Relaxed crystal structures

ThNF (F-43m), relaxed in r2SCAN:
{"group": "F-43m", "cell": {"a": 5.688}, "sites": [["Th", "4a", 0, 0, 0], ["N", "4c", 0.25, 0.25, 0.25], ["F", "4d", 0.75, 0.75, 0.75]]}

AlOF (P21/c), relaxed in r2SCAN:
{"group": "P2_1/c", "cell": {"a": 5.299, "b": 4.885, "c": 5.569, "beta": 119.42}, "sites": [["Al", "4e", 0.2011, 1.0676, -0.0697], ["O", "4e", 0.089, 0.1799, 0.1735], ["F", "4e", 0.4165, 0.6583, 0.3298]]}

ThNF (Pnma), relaxed in r2SCAN:
{"group": "Pnma", "cell": {"a": 6.602, "b": 3.897, "c": 6.988}, "sites": [["Th", "4c", 0.2097, 0.25, 0.1015], ["N", "4c", 0.8558, 0.25, 0.0787], ["F", "4c", 0.4626, 0.25, 0.8433]]}

RhOF (P213), relaxed in r2SCAN:
{"group": "P2_13", "cell": {"a": 4.974}, "sites": [["Rh", "4a", 0.985, 0.985, 0.985], ["O", "4a", 0.334, 0.334, 0.334], ["F", "4a", 0.6538, 0.6538, 0.6538]]}

RhOF (Pna21), relaxed in r2SCAN:
{"group": "Pna2_1", "cell": {"a": 5.217, "b": 5.697, "c": 4.469}, "sites": [["Rh", "4a", 0.2721, 0.8914, 0], ["O", "4a", 0.4229, 0.1512, 0.2515], ["F", "4a", 0.0821, 0.1301, 0.7487]]}

HfNF (P213), relaxed in r2SCAN:
{"group": "P2_13", "cell": {"a": 5.287}, "sites": [["Hf", "4a", 0.9728, 0.9728, 0.9728], ["N", "4a", 0.3387, 0.3387, 0.3387], ["F", "4a", 0.6632, 0.6632, 0.6632]]}

LuOF (F-43m), relaxed in HSE06:
{"group": "F-43m", "cell": {"a": 5.3}, "sites": [["Lu", "4a", 0, 0, 0], ["O", "4c", 0.25, 0.25, 0.25], ["F", "4d", 0.75, 0.75, 0.75]]}
